Relaxed surfaces of Zn2CuAlS4 (Pmn21)

Miller indices refer to the conventional cell with roughly a = 7.6 Å, b = 6.5 Å, c = 6.2 Å. A slab's termination, or an adsorbate's site, needn't be the most stable one. Unless it was free, the lattice is the bulk crystal's, which may come from another functional.

A (110) slab with CO added as an adsorbate (4 Al, 1 C, 4 Cu, 1 O, 16 S and 8 Zn atoms), relaxed in r2SCAN with the first 16 atoms held:
34
Lattice="6.1999 0 0 0 9.9536 0 0 0 23.1003" pbc="T T F"
S 0.782 2.246 5.768
S 3.861 9.84 6.14
Cu 2.89 1.889 6.384
Zn 5.978 0.435 6.61
S 0.78 5.704 6.946
Al 0.107 3.6 7.389
S 4 3.582 7.401
Zn 2.925 5.563 7.563
S 0.887 9.192 8.223
Al 3.154 9.267 8.158
Zn 0.045 7.074 8.662
S 3.914 7.192 8.753
S 0.795 2.861 9.443
Zn 3.142 2.812 9.468
Cu 0.026 0.695 9.791
S 3.929 0.66 9.825
S 0.826 6.444 10.772
Cu 3.123 6.408 10.803
Zn 0.04 4.296 11.13
S 3.894 4.245 11.156
Zn 3.144 0.029 11.939
S 0.812 9.864 11.858
Al 0.05 7.781 12.442
S 3.986 7.862 12.375
Zn 6.035 1.562 13.03
Al 3.197 3.507 13.206
S 0.889 3.557 13.193
S 3.886 1.406 13.647
Zn 2.883 6.662 13.978
S 0.756 7.175 14.443
S 3.881 4.855 14.827
Cu 6.193 5.013 14.905
C 0.626 4.446 16.529
O 0.979 4.126 17.558

A (110) slab with CO added as an adsorbate (4 Al, 1 C, 4 Cu, 1 O, 16 S and 8 Zn atoms), relaxed in r2SCAN with the first 16 atoms held:
34
Lattice="6.1999 0 0 0 9.9536 0 0 0 23.1003" pbc="T T F"
S 0.782 2.246 5.768
S 3.861 9.84 6.14
Cu 2.89 1.889 6.384
Zn 5.978 0.435 6.61
S 0.78 5.704 6.946
Al 0.107 3.6 7.389
S 4 3.582 7.401
Zn 2.925 5.563 7.563
S 0.887 9.192 8.223
Al 3.154 9.267 8.158
Zn 0.045 7.074 8.662
S 3.914 7.192 8.753
S 0.795 2.861 9.443
Zn 3.142 2.812 9.468
Cu 0.026 0.695 9.791
S 3.929 0.66 9.825
S 0.829 6.43 10.775
Cu 3.128 6.412 10.812
Zn 0.039 4.264 11.143
S 3.895 4.244 11.161
Zn 3.138 0.041 11.933
S 0.797 9.903 11.855
Al 0.072 7.815 12.411
S 3.999 7.877 12.371
S 0.908 3.509 13.202
Al 3.216 3.508 13.214
Zn 6.141 1.421 13.392
S 3.867 1.402 13.669
Zn 2.892 6.668 13.963
Cu 6.018 5.216 14.206
S 0.775 7.236 14.442
S 3.903 4.872 14.83
C 0.686 0.788 15.333
O 1.024 0.602 16.387

A (110) slab with CO added as an adsorbate (4 Al, 1 C, 4 Cu, 1 O, 16 S and 8 Zn atoms), relaxed in r2SCAN with the first 16 atoms held:
34
Lattice="6.1999 0 0 0 9.9536 0 0 0 23.1003" pbc="T T F"
S 0.782 2.246 5.768
S 3.861 9.84 6.14
Cu 2.89 1.889 6.384
Zn 5.978 0.435 6.61
S 0.78 5.704 6.946
Al 0.107 3.6 7.389
S 4 3.582 7.401
Zn 2.925 5.563 7.563
S 0.887 9.192 8.223
Al 3.154 9.267 8.158
Zn 0.045 7.074 8.662
S 3.914 7.192 8.753
S 0.795 2.861 9.443
Zn 3.142 2.812 9.468
Cu 0.026 0.695 9.791
S 3.929 0.66 9.825
S 0.824 6.443 10.776
Cu 3.118 6.397 10.785
Zn 0.036 4.295 11.128
S 3.89 4.242 11.159
Zn 3.154 0.004 11.935
S 0.815 9.859 11.852
Al 0.045 7.786 12.442
S 3.974 7.83 12.379
Zn 6.019 1.548 13.017
S 0.881 3.534 13.204
Al 3.185 3.524 13.212
S 3.872 1.407 13.642
Cu 5.965 5.212 14.246
Zn 2.992 6.847 14.249
S 0.743 7.212 14.468
S 3.861 4.838 14.859
C 3.801 8.108 15.867
O 4.107 8.723 16.755

A (110) slab (4 Al, 4 Cu, 16 S and 8 Zn atoms), relaxed in r2SCAN with the first 16 atoms held:
32
Lattice="6.1999 0 0 0 9.9536 0 0 0 23.1003" pbc="T T F"
S 0.782 2.246 5.768
S 3.861 9.84 6.14
Cu 2.89 1.889 6.384
Zn 5.978 0.435 6.61
S 0.78 5.704 6.946
Al 0.107 3.6 7.389
S 4 3.582 7.401
Zn 2.925 5.563 7.563
S 0.887 9.192 8.223
Al 3.154 9.267 8.158
Zn 0.045 7.074 8.662
S 3.914 7.192 8.753
S 0.795 2.861 9.443
Zn 3.142 2.812 9.468
Cu 0.026 0.695 9.791
S 3.929 0.66 9.825
S 0.828 6.442 10.775
Cu 3.126 6.407 10.807
Zn 0.042 4.291 11.132
S 3.896 4.241 11.157
S 0.814 9.863 11.847
Zn 3.145 0.027 11.939
Al 0.053 7.79 12.443
S 3.987 7.862 12.378
Zn 6.028 1.539 13.041
S 0.9 3.521 13.199
Al 3.207 3.501 13.211
S 3.882 1.398 13.654
Zn 2.878 6.667 13.991
Cu 5.991 5.217 14.218
S 0.761 7.217 14.461
S 3.883 4.856 14.831
